Relaxed structures: R-3m NaHF2(01-12) on R-3c Al2O3(01-12)

3 cells of NaHF2(01-12) on 2 of Al2O3(01-12), with [01-1-1] along [2-1-10]; the film is strained by +1.5% and −4.4% in the plane and +3.4% along its normal. The learned potential PET-MAD placed the film on the substrate, for up to three pairs of terminations. DFT then relaxed up to 6 Å on each side of the interface, with the rest of the substrate held and the rest of the film rigid, and the same atoms of each slab alone.

The interface (40 Al, 42 F, 21 H, 21 Na and 60 O atoms), relaxed in r2SCAN+rVV10:
184
Lattice="4.7491 0 0 0 10.229 0 0 0 50.4" pbc="T T F"
O 3.141 1.017 7.523
O 3.983 3.575 7.524
O 3.141 6.132 7.523
O 3.983 8.689 7.524
Al 4.614 0.123 7.931
Al 2.51 2.68 7.931
Al 4.614 5.237 7.931
Al 2.51 7.795 7.931
O 0.93 1.597 8.437
O 1.445 4.154 8.437
O 0.93 6.712 8.437
O 1.445 9.268 8.437
Al 2.357 0.474 9.212
Al 0.019 3.032 9.213
Al 2.357 5.589 9.212
Al 0.019 8.146 9.213
O 3.11 2.291 9.662
O 4.014 4.849 9.662
O 3.11 7.406 9.662
O 4.014 9.964 9.662
O 1.638 0.562 10.938
O 0.736 3.118 10.939
O 1.638 5.676 10.938
O 0.736 8.232 10.939
Al 2.376 2.348 11.324
Al 4.748 4.905 11.325
Al 2.376 7.463 11.324
Al 4.748 10.02 11.325
O 3.829 1.233 12.032
O 3.295 3.791 12.032
O 3.829 6.348 12.032
O 3.295 8.905 12.032
Al 2.375 0.119 12.74
Al 0 2.676 12.74
Al 2.375 5.233 12.74
Al 0 7.79 12.74
O 1.647 1.909 13.095
O 0.727 4.466 13.095
O 1.647 7.023 13.095
O 0.727 9.58 13.095
O 3.102 0.206 14.441
O 4.022 2.763 14.441
O 3.102 5.32 14.441
O 4.022 7.878 14.441
Al 2.375 1.996 14.796
Al 0 4.553 14.796
Al 2.375 7.11 14.796
Al 0 9.668 14.796
O 0.92 0.881 15.504
O 1.454 3.438 15.504
O 0.92 5.995 15.504
O 1.454 8.553 15.504
Al 0 2.323 16.212
Al 2.375 4.881 16.212
Al 0 7.438 16.212
Al 2.375 9.995 16.212
O 3.102 1.556 16.567
O 4.022 4.114 16.567
O 3.102 6.671 16.567
O 4.022 9.228 16.567
O 0.727 2.411 17.913
O 1.647 4.968 17.913
O 0.727 7.525 17.913
O 1.647 10.082 17.913
Al 2.375 1.643 18.268
Al 0 4.201 18.268
Al 2.375 6.758 18.268
Al 0 9.315 18.268
O 3.83 0.526 18.968
O 3.293 3.084 18.967
O 3.829 5.644 18.967
O 3.294 8.2 18.969
Al 0.004 1.966 19.683
Al 2.371 4.522 19.676
Al 0.001 7.086 19.672
Al 2.374 9.644 19.678
O 1.647 1.194 20.064
O 0.726 3.759 20.053
O 1.642 6.32 20.055
O 0.731 8.874 20.059
O 3.1 4.599 21.349
O 4.029 2.024 21.359
O 4.018 7.166 21.358
O 3.1 9.696 21.36
Al 2.388 1.29 21.783
Al 4.74 3.83 21.769
Al 2.379 6.381 21.763
Al 4.746 8.964 21.764
O 0.928 0.142 22.538
O 1.447 2.716 22.498
O 0.932 5.279 22.502
O 1.44 7.829 22.518
Al 4.699 1.657 23.148
Al 2.429 4.19 23.123
Al 4.692 6.738 23.063
Al 2.432 9.317 23.098
O 3.158 0.75 23.502
O 3.969 3.338 23.463
O 3.165 5.889 23.483
O 3.956 8.435 23.548
F 0.641 1.534 24.915
F 1.664 4.043 24.861
F 0.691 6.865 24.982
H 1.098 7.881 24.968
F 1.722 8.912 25.07
Na 4.173 10.034 25.331
Na 3.147 7.019 25.367
H 1.877 1.614 25.512
Na 4.344 3.443 25.626
H 2.223 4.656 25.659
F 2.628 1.669 26.182
F 2.842 5.141 26.425
F 4.357 10.17 27.744
F 4.473 3.398 27.93
F 4.326 7.054 27.855
H 0.557 0.006 28.328
Na 3.015 1.745 28.387
H 0.542 6.976 28.364
H 0.694 3.442 28.473
Na 3.099 5.192 28.523
Na 2.937 8.626 28.534
F 1.53 0.075 28.957
F 1.7 3.472 29.027
F 1.565 6.913 28.955
F 3.413 1.746 30.692
F 3.413 5.156 30.692
F 3.413 8.566 30.692
Na 2.025 0.095 31.235
H 4.399 1.797 31.237
Na 2.025 3.504 31.235
H 4.399 5.206 31.237
Na 2.025 6.914 31.235
H 4.399 8.616 31.237
F 0.635 1.855 31.78
F 0.635 5.264 31.78
F 0.635 8.674 31.78
F 2.327 0.042 33.461
F 2.327 3.451 33.461
F 2.327 6.861 33.461
H 3.313 0.092 34.006
Na 0.939 1.8 34.004
H 3.313 3.501 34.006
Na 0.939 5.209 34.004
H 3.313 6.911 34.006
Na 0.939 8.619 34.004
F 4.298 0.15 34.549
F 4.298 3.56 34.549
F 4.298 6.969 34.549
F 1.241 1.746 36.23
F 1.241 5.156 36.23
F 1.241 8.566 36.23
Na 4.602 0.095 36.773
H 2.227 1.797 36.776
Na 4.602 3.504 36.773
H 2.227 5.206 36.776
Na 4.602 6.914 36.773
H 2.227 8.616 36.776
F 3.213 1.855 37.318
F 3.213 5.264 37.318
F 3.213 8.674 37.318
F 0.264 0.121 38.994
F 0.264 3.531 38.994
F 0.264 6.941 38.994
H 1.255 0.12 39.532
H 1.255 3.53 39.532
H 1.255 6.939 39.532
Na 3.638 1.826 39.573
Na 3.638 5.236 39.573
Na 3.638 8.646 39.573
F 2.243 0.124 40.083
F 2.243 3.534 40.083
F 2.243 6.943 40.083
F 3.997 1.828 41.846
F 3.997 5.238 41.846
F 3.997 8.648 41.846
Na 2.584 0.124 42.3
Na 2.584 3.534 42.3
Na 2.584 6.944 42.3
H 0.307 1.831 42.377
H 0.307 5.241 42.377
H 0.307 8.65 42.377
F 1.278 1.83 42.858
F 1.278 5.24 42.858
F 1.278 8.649 42.858

The strained slab of R-3m NaHF2(01-12) alone (42 F, 21 H and 21 Na atoms), relaxed in r2SCAN+rVV10:
84
Lattice="4.7491 0 0 0 10.229 0 0 0 30.72" pbc="T T F"
F 0.542 1.79 6.512
F 0.541 5.202 6.514
F 0.54 8.609 6.511
H 1.506 1.79 6.993
H 1.505 5.2 6.996
H 1.504 8.61 6.994
Na 3.972 0.086 7.075
Na 3.974 3.495 7.076
Na 3.97 6.906 7.077
F 2.575 1.791 7.533
F 2.574 5.199 7.534
F 2.572 8.611 7.534
F 4.329 0.085 9.284
F 4.33 3.495 9.285
F 4.328 6.906 9.285
H 0.572 0.087 9.834
Na 2.938 1.791 9.799
H 0.574 3.496 9.835
Na 2.938 5.201 9.799
H 0.572 6.906 9.834
Na 2.936 8.611 9.799
F 1.564 0.088 10.371
F 1.565 3.497 10.371
F 1.564 6.907 10.371
F 3.367 1.766 12.046
F 3.367 5.175 12.046
F 3.367 8.585 12.046
Na 1.978 0.114 12.589
H 4.353 1.816 12.592
Na 1.978 3.524 12.589
H 4.353 5.226 12.592
Na 1.978 6.933 12.589
H 4.353 8.635 12.592
F 0.589 1.874 13.135
F 0.589 5.284 13.135
F 0.589 8.694 13.135
F 2.281 0.061 14.815
F 2.281 3.471 14.815
F 2.281 6.88 14.815
H 3.267 0.111 15.361
Na 0.892 1.819 15.359
H 3.267 3.521 15.361
Na 0.892 5.229 15.359
H 3.267 6.931 15.361
Na 0.892 8.638 15.359
F 4.252 0.169 15.904
F 4.252 3.579 15.904
F 4.252 6.989 15.904
F 1.195 1.766 17.584
F 1.195 5.175 17.584
F 1.195 8.585 17.584
Na 4.556 0.114 18.128
H 2.181 1.816 18.13
Na 4.556 3.524 18.128
H 2.181 5.226 18.13
Na 4.556 6.933 18.128
H 2.181 8.635 18.13
F 3.166 1.874 18.673
F 3.166 5.284 18.673
F 3.166 8.694 18.673
F 0.218 0.141 20.349
F 0.218 3.55 20.349
F 0.218 6.96 20.349
H 1.209 0.139 20.887
Na 3.591 1.846 20.928
H 1.209 3.549 20.887
Na 3.591 5.255 20.928
H 1.209 6.959 20.887
Na 3.591 8.665 20.928
F 2.196 0.143 21.438
F 2.196 3.553 21.438
F 2.196 6.963 21.438
F 3.95 1.848 23.201
F 3.95 5.258 23.201
F 3.95 8.667 23.201
Na 2.538 0.144 23.654
H 0.261 1.85 23.731
Na 2.538 3.553 23.654
H 0.261 5.26 23.731
Na 2.538 6.963 23.654
H 0.261 8.67 23.731
F 1.232 1.849 24.213
F 1.232 5.259 24.213
F 1.232 8.669 24.213
